Relaxed crystal structures

RbInTe (Cmcm), relaxed in HSE06+D3:
{"group": "Cmcm", "cell": {"a": 4.381, "b": 18.758, "c": 5.358}, "sites": [["Rb", "4c", 0, 0.1747, 0.25], ["In", "4c", 0, 0.9719, 0.25], ["Te", "4c", 0, 0.3685, 0.25]]}

RbInTe (Pnma), relaxed in HSE06+D3:
{"group": "Pnma", "cell": {"a": 7.916, "b": 4.397, "c": 12.684}, "sites": [["Rb", "4c", -0.0168, 0.25, 0.2917], ["In", "4c", 0.8226, 0.25, 0.9269], ["Te", "4c", 0.2133, 0.25, 0.9145]]}

RbNdTe4 (P4/nbm), relaxed in HSE06+D3:
{"group": "P4/nbm", "origin": 2, "cell": {"a": 6.827, "c": 8.798}, "sites": [["Rb", "2a", 0.25, 0.25, 0], ["Nd", "2b", 0.25, 0.25, 0.5], ["Te", "8m", 0.1073, 0.8927, 0.2878]]}

MgHg2Te3 (Cc), relaxed in HSE06+D3:
{"group": "Cc", "cell": {"a": 7.841, "b": 13.588, "c": 7.872, "beta": 109.55}, "sites": [["Mg", "4a", 0, 0.0834, 0], ["Hg", "4a", 0.0023, 0.4177, 1.0021], ["Hg", "4a", 0.0021, 0.2486, 0.503], ["Te", "4a", 0.3719, 0.0844, 0.1256], ["Te", "4a", 0.3799, 0.2518, 0.6268], ["Te", "4a", 0.3804, 0.4201, 0.131]]}
